Relaxed point defects in Zn3Al4Ga2Se12 (C2)

Each is one defect in a periodic cell, named by the atoms that it adds and removes. Nearby atoms may have rearranged, and its site needn't be the most stable one. Unless it was free, the lattice is the bulk crystal's, which may come from another functional.

Zn in place of one Se atom (Al12Ga6Se35Zn10, charge -4), loosely relaxed in r2SCAN+rVV10:
63
Lattice="0 -10.8987 0 -5.2499 -5.4494 -10.4805 10.4884 -5.4494 -5.2456" pbc="T T T"
Se 3.495 -15.005 -14.831
Ga 1.601 -16.339 -13.82
Zn 4.392 -19.095 -13.126
Al 4.305 -13.53 -13.085
Se 0.056 -9.612 -13.114
Se -0.067 -14.929 -12.958
Se 2.58 -12.162 -12.282
Se 2.638 -17.691 -12.147
Se -3.423 -15.068 -11.35
Se 5.246 -14.98 -11.369
Se 5.351 -9.63 -11.411
Zn 0.771 -8.167 -11.231
Al 1.109 -13.952 -10.853
Al -5.242 -16.227 -10.471
Se -0.779 -12.246 -10.467
Se 7.815 -12.192 -10.501
Al 3.523 -10.825 -10.498
Se -0.983 -6.712 -10.479
Zn 2.738 -15.786 -10.152
Al -2.569 -8.167 -9.667
Al 6.076 -13.524 -9.561
Se 1.704 -9.656 -9.562
Zn 6.078 -8.154 -9.646
Zn -2.57 -13.612 -9.531
Ga 0.522 -15.845 -8.855
Se -4.433 -12.155 -8.853
Se 4.294 -6.768 -8.778
Se 4.36 -12.166 -8.681
Se -4.357 -6.771 -8.712
Ga 8.707 -10.94 -8.644
Al 2.323 -13.939 -8.508
Se -1.65 -9.585 -7.978
Se 7.003 -15.016 -7.942
Se 6.91 -9.579 -7.761
Zn 2.5 -8.189 -7.762
Se -1.796 -15.054 -7.732
Ga -3.428 -10.923 -7.109
Ga 5.145 -16.293 -7.011
Se 0.849 -12.209 -6.975
Se 9.571 -6.748 -7.019
Se 9.647 -12.16 -6.853
Se 0.87 -6.682 -6.916
Al -0.922 -13.556 -6.175
Se 3.428 -14.923 -6.079
Zn 7.859 -13.604 -6.092
Se 3.54 -9.684 -6.113
Zn -0.771 -8.164 -6.107
Al 7.806 -8.146 -6.093
Se 6.032 -12.177 -5.217
Se -2.591 -12.13 -5.189
Al 1.684 -10.844 -5.229
Se 6.131 -6.718 -5.217
Se 0 -4.091 -4.379
Se 8.637 -15.108 -4.348
Al 4.38 -13.68 -4.322
Se -0.109 -9.646 -4.267
Zn 4.285 -8.202 -4.341
Se 2.518 -6.685 -3.63
Se 2.631 -12.207 -3.402
Zn 0.888 -8.169 -2.601
Al 0.867 -2.72 -2.61
Ga 3.512 -5.586 -1.775
Se 1.623 -4.154 -0.859

Zn in place of one Se atom (Al12Ga6Se35Zn10, charge +3, atomic moments summing to 0.4 μB), loosely relaxed in r2SCAN+rVV10:
63
Lattice="0 -10.8987 0 -5.2499 -5.4494 -10.4805 10.4884 -5.4494 -5.2456" pbc="T T T"
Se 5.998 -17.532 -14.142
Ga 1.694 -16.389 -13.908
Zn 4.278 -18.977 -13.27
Al 4.282 -13.657 -13.114
Se -0.1 -15.029 -13.049
Se 2.576 -12.179 -12.289
Se 2.695 -17.56 -12.114
Zn 6.625 -11.161 -11.982
Se 5.208 -15.008 -11.378
Al 0.799 -13.615 -11.404
Zn 0.971 -8.214 -11.444
Se 5.167 -9.469 -11.337
Se -0.919 -6.681 -10.634
Se 7.781 -17.624 -10.515
Se -0.806 -12.125 -10.45
Al 3.398 -10.844 -10.429
Zn -2.883 -13.293 -10.104
Se 1.837 -14.957 -9.651
Al -2.484 -8.219 -9.685
Al 6.101 -13.676 -9.573
Se 1.638 -9.587 -9.549
Zn 6.097 -8.109 -9.46
Se 4.287 -6.653 -8.861
Ga 0.504 -5.926 -8.941
Se -4.376 -6.811 -8.82
Se 4.403 -12.198 -8.68
Ga 8.825 -10.817 -8.559
Se -1.607 -9.627 -8.016
Se 7.109 -15.045 -7.949
Al 2.622 -13.608 -7.787
Se 6.918 -9.615 -7.752
Zn 2.713 -8.187 -7.813
Ga 5.291 -16.377 -7.074
Se 0.886 -12.125 -7.087
Ga -3.446 -10.911 -7.137
Se 0.979 -6.638 -6.816
Se 3.716 -9.63 -6.175
Zn -0.677 -8.281 -6.23
Se 3.466 -15.032 -6.069
Zn 7.899 -13.584 -6.125
Al 7.839 -8.135 -6.112
Se 6.084 -12.14 -5.327
Al 1.898 -10.795 -5.283
Se -2.539 -6.85 -5.171
Se 6.216 -6.674 -5.202
Al -0.432 -12.715 -5.113
Al 4.471 -13.603 -4.383
Se -0.016 -9.7 -4.405
Se 8.79 -9.592 -4.422
Zn 4.368 -8.116 -4.411
Se 0.089 -4.132 -4.444
Se 8.619 -15.106 -4.347
Se 2.565 -6.691 -3.66
Se 2.779 -12.176 -3.432
Se 5.397 -4.179 -2.767
Zn 0.897 -8.173 -2.696
Al 0.945 -2.673 -2.712
Ga 3.564 -5.469 -1.908
Se -0.863 -1.322 -1.796
Se -0.761 -6.734 -1.632
Se 1.888 -9.693 -0.987
Se 1.74 -4.094 -0.917
Al -0.044 -10.681 -0.107

Zn in place of one Se atom (Al12Ga6Se35Zn10, charge -1, atomic moments summing to 0.5 μB), relaxed in r2SCAN+rVV10:
63
Lattice="0 -10.8987 0 -5.2499 -5.4494 -10.4805 10.4884 -5.4494 -5.2456" pbc="T T T"
Se 3.405 -20.512 -14.795
Se 3.521 -15.021 -14.844
Ga 1.66 -16.36 -13.852
Zn 4.344 -19.016 -13.069
Al 4.356 -13.574 -13.096
Se -0.099 -14.975 -13.022
Se 2.636 -12.099 -12.322
Se 2.616 -17.54 -12.037
Se -3.411 -15.078 -11.384
Se 5.349 -9.59 -11.401
Se 5.172 -14.995 -11.322
Al 0.99 -13.631 -11.336
Zn 0.834 -8.172 -11.308
Se 7.812 -12.166 -10.541
Al 3.524 -10.737 -10.481
Se -1.056 -6.831 -10.539
Al -5.234 -16.207 -10.449
Se -0.765 -12.217 -10.437
Zn 1.955 -15.28 -9.703
Zn -2.619 -13.657 -9.568
Al 6.14 -13.557 -9.602
Se 1.668 -9.64 -9.56
Al -2.646 -8.255 -9.616
Zn 6.027 -8.09 -9.628
Se -4.437 -12.166 -8.855
Se 4.206 -6.648 -8.819
Ga 0.195 -5.633 -8.764
Se 4.487 -12.071 -8.663
Ga 8.699 -10.926 -8.665
Se -4.344 -6.767 -8.685
Se 7.05 -15.031 -7.963
Al 2.73 -13.636 -8.025
Se -1.692 -9.633 -7.932
Se -1.718 -15.115 -7.818
Se 6.912 -9.538 -7.785
Zn 2.557 -8.197 -7.782
Ga 5.234 -16.349 -7.055
Se 0.907 -12.25 -7.059
Ga -3.482 -10.967 -7.072
Se 0.863 -6.819 -6.772
Al -0.889 -13.642 -6.189
Se 3.459 -14.977 -6.078
Zn 7.908 -13.615 -6.109
Se 3.602 -9.692 -6.15
Al 7.841 -8.15 -6.107
Zn -0.865 -8.263 -6.031
Al 1.752 -10.839 -5.259
Se -2.549 -12.187 -5.215
Se 6.071 -12.176 -5.247
Se 6.17 -6.712 -5.216
Zn 4.307 -8.163 -4.411
Se 0.041 -4.115 -4.392
Al 4.412 -13.626 -4.334
Se -0.087 -9.749 -4.278
Se 2.548 -6.699 -3.632
Se 2.648 -12.219 -3.428
Se 5.339 -4.172 -2.697
Zn 0.877 -8.195 -2.643
Al 0.883 -2.741 -2.607
Ga 3.554 -5.563 -1.827
Se -0.824 -6.711 -1.657
Se -0.871 -1.309 -1.748
Se 1.66 -4.221 -0.871

Zn in place of one Se atom (Al12Ga6Se35Zn10, charge -3, atomic moments summing to 0.5 μB), loosely relaxed in r2SCAN+rVV10:
63
Lattice="0 -10.8987 0 -5.2499 -5.4494 -10.4805 10.4884 -5.4494 -5.2456" pbc="T T T"
Se 3.497 -15.006 -14.846
Ga 1.614 -16.351 -13.843
Zn 4.442 -19.11 -13.146
Al 4.329 -13.546 -13.102
Se -0.019 -14.931 -12.896
Se 2.606 -12.127 -12.318
Se 2.656 -17.715 -12.186
Se -3.409 -15.076 -11.358
Se 5.234 -14.996 -11.376
Se 5.366 -9.629 -11.399
Se -3.577 -9.58 -11.305
Zn 0.789 -8.172 -11.269
Al 1.21 -13.794 -10.975
Al -5.24 -16.223 -10.48
Se -0.745 -12.241 -10.457
Se 7.789 -12.187 -10.499
Al 3.533 -10.807 -10.489
Se -0.907 -6.675 -10.427
Zn 2.611 -15.835 -10.272
Zn 6.053 -8.114 -9.654
Al 6.068 -13.545 -9.561
Se 1.699 -9.649 -9.568
Al -2.539 -8.129 -9.636
Zn -2.541 -13.638 -9.544
Se -4.397 -12.166 -8.874
Se 4.238 -6.718 -8.803
Ga 0.516 -16.033 -8.678
Se 4.299 -12.228 -8.704
Se -4.348 -6.754 -8.708
Al 2.177 -13.886 -8.551
Ga 8.681 -10.931 -8.639
Se -1.641 -9.577 -7.967
Se 7.005 -15.025 -7.939
Se 6.877 -9.56 -7.774
Zn 2.523 -8.215 -7.754
Se -1.757 -15.08 -7.733
Ga -3.425 -10.928 -7.116
Ga 5.138 -16.289 -7.019
Se 0.832 -12.202 -6.964
Se 9.576 -6.763 -7.013
Se 9.64 -12.141 -6.852
Se 0.906 -6.738 -6.795
Se 3.383 -14.919 -6.153
Al -0.93 -13.561 -6.149
Zn 7.861 -13.599 -6.094
Se 3.566 -9.684 -6.081
Zn -0.82 -8.187 -6.071
Al 7.789 -8.141 -6.1
Se 6.019 -12.178 -5.234
Se -2.593 -12.121 -5.186
Al 1.692 -10.831 -5.214
Se 6.11 -6.715 -5.219
Se 8.644 -15.102 -4.351
Al 4.34 -13.673 -4.372
Se -0.004 -4.097 -4.365
Zn 4.286 -8.198 -4.293
Se -0.112 -9.655 -4.249
Se 2.521 -6.682 -3.604
Se 2.633 -12.207 -3.397
Se 5.288 -4.147 -2.674
Zn 0.874 -8.164 -2.588
Al 0.873 -2.73 -2.594
Ga 3.529 -5.574 -1.772

Ga in place of one Se atom (Al12Ga7Se35Zn9, charge +1), loosely relaxed in r2SCAN+rVV10:
63
Lattice="0 -10.8987 0 -5.2499 -5.4494 -10.4805 10.4884 -5.4494 -5.2456" pbc="T T T"
Se 3.42 -20.551 -14.804
Se 6.08 -17.594 -13.999
Ga 1.722 -16.394 -13.887
Zn 4.348 -19.073 -13.112
Se -0.075 -15.014 -13.059
Al 4.369 -13.611 -13.141
Se 2.611 -12.217 -12.286
Se 2.709 -17.584 -12.104
Se -3.335 -15.132 -11.405
Se 5.221 -14.978 -11.354
Al 0.83 -13.636 -11.357
Se 5.467 -9.632 -11.442
Zn 0.956 -8.209 -11.408
Se -0.954 -6.839 -10.662
Al -5.224 -16.207 -10.477
Se -0.788 -12.087 -10.482
Al 3.566 -10.808 -10.533
Se 7.892 -17.44 -10.276
Zn -2.818 -13.298 -10.039
Al -2.568 -8.233 -9.658
Al 6.121 -13.542 -9.635
Se 1.732 -9.663 -9.639
Zn 6.08 -8.094 -9.618
Se 1.499 -15.067 -9.547
Se 4.277 -6.669 -8.903
Se 4.328 -12.222 -8.707
Se -4.314 -6.777 -8.726
Ga -0.456 -5.701 -8.605
Ga 8.824 -10.884 -8.524
Se 7.08 -14.948 -7.977
Al 2.493 -13.659 -7.887
Se -1.615 -9.574 -7.94
Zn 2.633 -8.181 -7.9
Se 6.944 -9.571 -7.798
Ga 5.275 -16.358 -7.144
Se 0.72 -12.275 -6.99
Ga -3.392 -10.893 -7.018
Ga -2.131 -4.696 -7.03
Se 0.958 -6.69 -6.924
Se 3.561 -9.684 -6.207
Se 3.442 -15.014 -6.131
Zn 7.914 -13.594 -6.08
Zn -0.67 -8.212 -6.093
Al 7.847 -8.135 -6.128
Al -1.074 -13.599 -5.871
Se 6.081 -12.134 -5.31
Al 1.723 -10.82 -5.274
Se -2.516 -6.664 -5.251
Se 6.175 -6.692 -5.26
Zn 4.335 -8.18 -4.461
Al 4.418 -13.594 -4.422
Se 8.804 -9.574 -4.42
Se -0.084 -9.682 -4.291
Se 0.133 -4.108 -4.293
Se 2.568 -6.714 -3.672
Se 2.676 -12.189 -3.473
Se 5.37 -4.148 -2.802
Zn 0.922 -8.191 -2.66
Al 0.942 -2.681 -2.557
Ga 3.563 -5.468 -1.935
Se -0.857 -1.281 -1.774
Se -0.742 -6.75 -1.57
Se 1.701 -4.198 -0.863

Ga in place of one Se atom (Al12Ga7Se35Zn9, charge +3), relaxed in r2SCAN+rVV10:
63
Lattice="0 -10.8987 0 -5.2499 -5.4494 -10.4805 10.4884 -5.4494 -5.2456" pbc="T T T"
Se 3.341 -20.565 -14.756
Se 6.073 -12.225 -13.954
Ga 1.621 -16.353 -13.884
Zn 4.14 -18.704 -13.541
Al 4.301 -13.7 -13.123
Se -0.147 -14.996 -13.005
Se 2.602 -12.224 -12.323
Se 2.672 -17.526 -12.102
Ga 6.28 -10.658 -11.783
Zn 0.929 -8.177 -11.416
Se 5.175 -15.053 -11.336
Al 0.791 -13.596 -11.342
Al 3.648 -10.928 -10.573
Se 7.813 -12.225 -10.463
Se -0.928 -6.719 -10.546
Se -0.814 -12.115 -10.406
Zn -2.667 -13.59 -9.715
Se 1.931 -9.612 -9.72
Se 1.707 -15.015 -9.596
Al 6.114 -13.704 -9.553
Al -2.548 -8.181 -9.634
Zn 6.276 -7.802 -9.224
Se -4.385 -12.106 -8.902
Se 4.266 -6.644 -8.866
Se 4.427 -12.224 -8.678
Ga 8.73 -10.885 -8.566
Ga -0.075 -5.577 -8.627
Se -1.654 -9.589 -7.964
Se 7.079 -15.077 -7.901
Al 2.576 -13.602 -7.852
Se 6.852 -9.597 -7.759
Zn 2.661 -8.197 -7.84
Se -1.963 -15.037 -7.723
Se 0.806 -12.184 -7.05
Ga -3.479 -10.902 -7.093
Ga 5.224 -16.362 -7.03
Se 9.549 -6.752 -7.017
Se 0.963 -6.698 -6.854
Se 9.653 -12.175 -6.846
Zn -0.715 -8.242 -6.156
Se 3.399 -15.002 -6.084
Al -0.896 -13.605 -6.078
Zn 7.841 -13.592 -6.08
Se 3.569 -9.666 -6.148
Al 7.786 -8.134 -6.073
Al 10.434 -16.162 -5.293
Se 6.009 -12.148 -5.284
Se -2.537 -12.119 -5.224
Al 1.715 -10.776 -5.229
Se 6.129 -6.702 -5.168
Se 8.751 -9.619 -4.427
Zn 4.254 -8.143 -4.386
Se 0.035 -4.125 -4.364
Al 4.361 -13.594 -4.349
Se -0.139 -9.656 -4.309
Se 2.505 -6.667 -3.616
Se 2.618 -12.176 -3.434
Se 5.302 -4.149 -2.722
Zn 0.858 -8.166 -2.643
Al 0.867 -2.68 -2.594
Ga 3.501 -5.492 -1.835
Se 1.824 -9.657 -0.93
Se 1.661 -4.113 -0.835

Ga in place of one Se atom (Al12Ga7Se35Zn9, charge -1), relaxed in r2SCAN+rVV10:
63
Lattice="0 -10.8987 0 -5.2499 -5.4494 -10.4805 10.4884 -5.4494 -5.2456" pbc="T T T"
Se 3.531 -15.022 -14.857
Se 6.04 -17.625 -14.101
Ga 1.664 -16.367 -13.883
Se 0.1 -9.611 -13.151
Zn 4.33 -19.039 -13.08
Al 4.355 -13.572 -13.109
Se 2.623 -12.112 -12.361
Se 2.625 -17.545 -12.072
Al 0.899 -13.654 -11.487
Se -3.401 -15.079 -11.387
Se 5.315 -9.617 -11.399
Se 5.159 -14.992 -11.33
Zn 0.866 -8.164 -11.304
Al -5.231 -16.204 -10.464
Se -0.789 -12.207 -10.496
Se 7.811 -12.168 -10.548
Al 3.49 -10.782 -10.484
Se -1.013 -6.8 -10.514
Ga 1.691 -14.95 -9.603
Zn -2.619 -13.634 -9.587
Al 6.136 -13.563 -9.612
Se 1.65 -9.654 -9.565
Al -2.627 -8.233 -9.62
Zn 6.014 -8.116 -9.635
Se 4.223 -6.655 -8.828
Se 4.476 -12.104 -8.663
Ga 8.7 -10.93 -8.67
Se -4.341 -6.763 -8.698
Ga 0.142 -5.603 -8.7
Se 7.062 -15.027 -7.977
Al 2.761 -13.659 -7.856
Se -1.701 -9.637 -7.939
Se -1.746 -15.081 -7.8
Se 6.914 -9.547 -7.791
Zn 2.559 -8.192 -7.828
Ga 5.266 -16.365 -7.071
Ga -3.501 -10.966 -7.076
Se 0.91 -12.234 -7.017
Se 0.87 -6.815 -6.786
Al -0.895 -13.618 -6.166
Se 3.58 -9.69 -6.197
Zn 7.913 -13.616 -6.119
Al 7.848 -8.156 -6.117
Se 3.503 -15.018 -6.001
Zn -0.867 -8.261 -6.044
Se 6.073 -12.178 -5.276
Se -2.574 -12.183 -5.213
Al 1.747 -10.809 -5.243
Se 6.183 -6.714 -5.223
Zn 4.288 -8.147 -4.487
Se 0.04 -4.111 -4.396
Se 8.653 -15.071 -4.336
Al 4.446 -13.618 -4.307
Se -0.096 -9.726 -4.271
Se 2.534 -6.697 -3.649
Se 2.655 -12.215 -3.432
Se 5.097 -9.551 -2.666
Zn 0.88 -8.187 -2.634
Al 0.881 -2.724 -2.619
Ga 3.529 -5.538 -1.85
Se -0.877 -1.302 -1.761
Se -0.822 -6.704 -1.658
Se 1.661 -4.187 -0.876

Ga in place of one Se atom (Al12Ga7Se35Zn9, charge -3), loosely relaxed in r2SCAN+rVV10:
63
Lattice="0 -10.8987 0 -5.2499 -5.4494 -10.4805 10.4884 -5.4494 -5.2456" pbc="T T T"
Se 3.504 -15.006 -14.835
Ga 1.62 -16.35 -13.824
Zn 4.386 -19.101 -13.142
Al 4.313 -13.55 -13.08
Se -0.079 -14.938 -12.977
Se 2.586 -12.14 -12.287
Se 2.66 -17.688 -12.163
Se -3.406 -15.081 -11.362
Se 5.231 -14.999 -11.365
Se 5.363 -9.634 -11.421
Zn 0.814 -8.153 -11.273
Al 1.04 -13.801 -10.996
Al -5.234 -16.235 -10.48
Se -0.8 -12.206 -10.451
Se 7.801 -12.184 -10.502
Al 3.526 -10.792 -10.499
Se -0.967 -6.718 -10.475
Ga 2.457 -15.553 -9.987
Al 6.073 -13.546 -9.575
Se 1.692 -9.645 -9.57
Al -2.571 -8.167 -9.642
Zn 6.092 -8.183 -9.631
Zn -2.589 -13.627 -9.548
Se -4.423 -12.162 -8.856
Ga 0.38 -16.062 -8.775
Se 4.315 -6.788 -8.794
Se 4.37 -12.143 -8.677
Se -4.358 -6.774 -8.706
Ga 8.713 -10.954 -8.638
Al 2.405 -13.807 -8.292
Se -1.652 -9.59 -7.966
Se 7.007 -15.018 -7.947
Se -1.779 -15.076 -7.751
Se 6.924 -9.596 -7.753
Zn 2.532 -8.186 -7.782
Ga -3.439 -10.929 -7.101
Ga 5.17 -16.332 -7.039
Se 0.848 -12.214 -6.99
Se 9.586 -6.765 -7.022
Se 9.667 -12.171 -6.857
Se 0.883 -6.713 -6.859
Al -0.92 -13.586 -6.16
Se 3.43 -14.938 -6.103
Zn 7.872 -13.61 -6.095
Se 3.553 -9.683 -6.126
Zn -0.812 -8.174 -6.092
Al 7.812 -8.149 -6.093
Se -2.581 -12.155 -5.198
Se 6.041 -12.171 -5.236
Al 1.709 -10.829 -5.23
Se 6.136 -6.718 -5.211
Se 8.646 -15.122 -4.359
Al 4.384 -13.655 -4.351
Zn 4.293 -8.197 -4.357
Se 0.018 -4.111 -4.38
Se -0.107 -9.665 -4.282
Se 2.524 -6.691 -3.627
Se 2.634 -12.211 -3.417
Se 5.31 -4.151 -2.669
Zn 0.89 -8.186 -2.61
Al 0.875 -2.732 -2.611
Ga 3.532 -5.562 -1.812
Se 1.662 -4.158 -0.855

Ga in place of one Se atom (Al12Ga7Se35Zn9, charge +2, atomic moments summing to 0.5 μB), relaxed in r2SCAN+rVV10:
63
Lattice="0 -10.8987 0 -5.2499 -5.4494 -10.4805 10.4884 -5.4494 -5.2456" pbc="T T T"
Se 3.344 -20.57 -14.755
Ga 1.644 -16.373 -13.874
Se 6.067 -12.154 -13.885
Zn 4.197 -18.752 -13.502
Al 4.303 -13.657 -13.115
Se -0.156 -15.044 -13.003
Se 2.537 -12.256 -12.331
Se 2.682 -17.573 -12.101
Ga 6.083 -10.256 -11.608
Al 0.787 -13.63 -11.351
Zn 0.927 -8.208 -11.367
Se 5.174 -15.04 -11.341
Se -3.583 -9.538 -11.297
Al 3.596 -10.961 -10.564
Se 7.732 -12.14 -10.497
Se -0.913 -6.721 -10.543
Se -0.812 -12.137 -10.416
Zn -2.626 -13.635 -9.689
Se 1.843 -9.669 -9.669
Se 1.794 -15.03 -9.639
Al 6.098 -13.658 -9.565
Al -2.58 -8.118 -9.604
Zn 6.298 -7.865 -9.327
Se -4.357 -12.126 -8.897
Se 4.294 -6.695 -8.887
Ga 0.01 -5.543 -8.663
Se 4.391 -12.241 -8.641
Ga 8.708 -10.914 -8.598
Se -1.667 -9.555 -7.962
Se 7.077 -15.067 -7.931
Zn 2.654 -8.231 -7.863
Se -1.81 -15.045 -7.795
Al 2.591 -13.633 -7.847
Se 6.853 -9.599 -7.77
Ga 5.237 -16.38 -7.065
Se 0.839 -12.187 -7.052
Ga -3.474 -10.888 -7.093
Se 9.55 -6.754 -7.011
Se 9.641 -12.175 -6.856
Se 0.986 -6.712 -6.877
Se 3.401 -15.045 -6.079
Al -0.868 -13.619 -6.126
Zn 7.844 -13.612 -6.087
Se 3.58 -9.665 -6.138
Zn -0.772 -8.163 -6.149
Al 7.792 -8.153 -6.081
Al 10.446 -16.193 -5.259
Se 6.019 -12.164 -5.274
Se -2.496 -12.115 -5.243
Al 1.709 -10.759 -5.241
Se 6.131 -6.714 -5.191
Al 4.355 -13.61 -4.358
Se 8.764 -9.616 -4.415
Zn 4.263 -8.154 -4.37
Se 0.027 -4.13 -4.368
Se -0.147 -9.624 -4.332
Se 2.509 -6.681 -3.591
Se 2.599 -12.189 -3.456
Se 5.298 -4.144 -2.717
Zn 0.846 -8.177 -2.628
Al 0.853 -2.695 -2.598
Ga 3.5 -5.486 -1.821
Se 1.813 -9.669 -0.928

Ga in place of one Se atom (Al12Ga7Se35Zn9, charge -2, atomic moments summing to 0.4 μB), loosely relaxed in r2SCAN+rVV10:
63
Lattice="0 -10.8987 0 -5.2499 -5.4494 -10.4805 10.4884 -5.4494 -5.2456" pbc="T T T"
Se 3.522 -15.015 -14.846
Ga 1.651 -16.362 -13.865
Zn 4.337 -19.061 -13.111
Al 4.325 -13.564 -13.085
Se 2.601 -12.098 -12.344
Se 2.64 -17.599 -12.11
Se -3.404 -15.086 -11.375
Al 0.945 -13.706 -11.363
Se 5.327 -9.616 -11.406
Se 5.146 -15.007 -11.327
Zn 0.845 -8.153 -11.303
Al -5.235 -16.218 -10.467
Se -0.781 -12.212 -10.482
Se 7.798 -12.186 -10.534
Al 3.494 -10.773 -10.488
Se -0.998 -6.764 -10.497
Ga 2.022 -15.138 -9.769
Zn -2.601 -13.633 -9.572
Al 6.092 -13.558 -9.6
Se 1.652 -9.644 -9.569
Al -2.607 -8.205 -9.624
Zn 6.045 -8.132 -9.628
Se -4.438 -12.175 -8.861
Se 4.254 -6.702 -8.825
Ga 0.239 -16.349 -8.734
Se 4.446 -12.086 -8.658
Ga 8.698 -10.941 -8.666
Se -4.355 -6.772 -8.696
Se 7.036 -15.024 -7.974
Al 2.678 -13.698 -7.969
Se -1.691 -9.63 -7.955
Se -1.769 -15.09 -7.784
Se 6.919 -9.565 -7.772
Zn 2.547 -8.185 -7.816
Ga 5.222 -16.349 -7.069
Ga -3.503 -10.942 -7.079
Se 0.889 -12.23 -7.004
Se 9.602 -6.756 -7.012
Se 0.872 -6.777 -6.807
Al -0.912 -13.61 -6.178
Se 3.563 -9.684 -6.173
Zn 7.899 -13.614 -6.123
Zn -0.852 -8.235 -6.078
Al 7.836 -8.154 -6.107
Se 3.47 -14.99 -6.024
Se 6.06 -12.178 -5.263
Se -2.572 -12.169 -5.211
Al 1.724 -10.813 -5.24
Se 6.166 -6.707 -5.231
Zn 4.29 -8.151 -4.457
Se 8.642 -15.091 -4.357
Se 0.026 -4.108 -4.395
Al 4.42 -13.624 -4.318
Se -0.106 -9.697 -4.276
Se 2.53 -6.691 -3.636
Se 2.641 -12.208 -3.425
Se 5.331 -4.154 -2.674
Se 5.11 -9.533 -2.628
Zn 0.887 -8.189 -2.622
Al 0.876 -2.73 -2.618
Ga 3.528 -5.544 -1.824
Se -0.823 -6.708 -1.647
Se 1.655 -4.171 -0.864

Ga in place of one Zn atom (Al12Ga7Se36Zn8, charge +1), relaxed in r2SCAN+rVV10:
63
Lattice="0 -10.8987 0 -5.2499 -5.4494 -10.4805 10.4884 -5.4494 -5.2456" pbc="T T T"
Se 3.407 -20.527 -14.785
Se 6.031 -17.626 -14.096
Ga 1.7 -16.385 -13.914
Ga 4.37 -19.077 -13.106
Al 4.369 -13.618 -13.111
Se -0.083 -15.045 -13.015
Se 2.593 -12.211 -12.288
Se 2.699 -17.634 -12.129
Al 0.829 -13.614 -11.352
Se 5.325 -9.636 -11.429
Se 5.189 -15.034 -11.339
Zn 0.879 -8.203 -11.324
Al -5.224 -16.249 -10.48
Se 7.796 -12.156 -10.537
Al 3.464 -10.801 -10.491
Se -0.935 -6.715 -10.53
Se -0.83 -12.165 -10.44
Se 1.792 -15.03 -9.633
Zn -2.64 -13.653 -9.637
Al 6.159 -13.612 -9.611
Se 1.657 -9.652 -9.558
Al -2.59 -8.168 -9.618
Zn 6.08 -8.13 -9.619
Se 4.289 -6.704 -8.867
Se 4.395 -12.199 -8.711
Se -4.346 -6.755 -8.685
Ga 8.706 -10.952 -8.644
Ga -0.029 -5.514 -8.632
Se -1.674 -9.601 -7.958
Se 7.075 -15.042 -7.948
Al 2.62 -13.609 -7.869
Se -1.829 -15.048 -7.772
Se 6.904 -9.584 -7.795
Zn 2.628 -8.186 -7.839
Ga 5.272 -16.404 -7.09
Ga -3.463 -10.933 -7.061
Se 0.854 -12.198 -7.04
Se 9.586 -6.746 -7.03
Se 0.941 -6.713 -6.857
Se 3.601 -9.665 -6.158
Se 3.45 -15.025 -6.109
Al -0.895 -13.612 -6.125
Zn 7.897 -13.588 -6.124
Zn -0.832 -8.168 -6.095
Al 7.825 -8.162 -6.128
Se 6.05 -12.17 -5.292
Se -2.557 -12.166 -5.203
Al 1.747 -10.774 -5.245
Se 6.186 -6.711 -5.202
Al 4.387 -13.613 -4.369
Se 8.789 -9.587 -4.397
Zn 4.322 -8.167 -4.395
Se 0.04 -4.126 -4.384
Se -0.106 -9.663 -4.331
Se 2.548 -6.711 -3.633
Se 2.638 -12.202 -3.451
Se 5.324 -4.144 -2.717
Zn 0.863 -8.185 -2.643
Al 0.871 -2.712 -2.623
Ga 3.522 -5.512 -1.86
Se -0.801 -6.705 -1.622
Se 1.837 -9.652 -0.927
Se 1.702 -4.133 -0.859

Al in place of one Se atom (Al13Ga6Se35Zn9, charge +1), relaxed in r2SCAN+rVV10:
63
Lattice="0 -10.8987 0 -5.2499 -5.4494 -10.4805 10.4884 -5.4494 -5.2456" pbc="T T T"
Al 5.148 -21.634 -15.657
Se 3.493 -15.027 -14.789
Se 3.323 -20.49 -14.674
Se 5.906 -17.507 -14.029
Se 6.009 -12.203 -13.883
Ga 1.614 -16.261 -13.77
Se 0.072 -9.594 -13.138
Zn 4.378 -19.053 -12.98
Al 4.225 -13.573 -13.027
Se 2.402 -12.511 -11.888
Se 2.566 -17.435 -11.838
Se 5.286 -14.953 -11.268
Se 5.224 -9.701 -11.339
Zn 0.707 -8.183 -11.201
Al 0.468 -14.008 -11.016
Se -1.168 -6.739 -10.685
Se -0.963 -12.177 -10.4
Al 3.41 -10.856 -10.347
Al 3.274 -15.866 -9.921
Zn 6.239 -8.246 -9.708
Zn -2.854 -13.558 -9.612
Al -2.733 -8.161 -9.639
Al 6.252 -13.488 -9.509
Se 1.581 -9.643 -9.5
Ga -0.085 -15.952 -9.216
Se 4.452 -6.765 -8.729
Se 4.477 -12.167 -8.557
Ga 8.766 -10.921 -8.64
Al 2.879 -13.946 -8.049
Se -1.705 -9.517 -7.983
Se -1.951 -15.047 -7.859
Se 7.165 -14.997 -7.911
Se 6.934 -9.595 -7.765
Zn 2.473 -8.108 -7.846
Se 0.891 -6.36 -7.31
Se 1.001 -12.479 -7.246
Ga -3.37 -10.99 -7.082
Se 9.573 -6.726 -7
Ga 5.407 -16.312 -6.933
Al -0.864 -13.692 -6.261
Se 3.589 -9.581 -6.255
Zn -0.722 -7.939 -6.293
Al 7.847 -8.165 -6.102
Se 3.55 -15.073 -6.004
Zn 7.948 -13.562 -6.02
Al 1.758 -10.848 -5.473
Se -2.633 -6.641 -5.297
Se -2.457 -12.196 -5.225
Se 6.1 -12.136 -5.143
Se 6.224 -6.741 -5.118
Se -0.048 -9.582 -4.602
Zn 4.264 -8.127 -4.435
Se 0.061 -4.114 -4.427
Al 4.402 -13.58 -4.291
Se 2.495 -6.695 -3.666
Se 2.572 -12.154 -3.558
Zn 0.84 -8.242 -2.724
Al 0.847 -2.681 -2.66
Se 4.982 -9.582 -2.57
Ga 3.481 -5.53 -1.863
Se -0.772 -6.727 -1.645
Se 1.727 -9.63 -0.906
Se 1.616 -4.137 -0.904
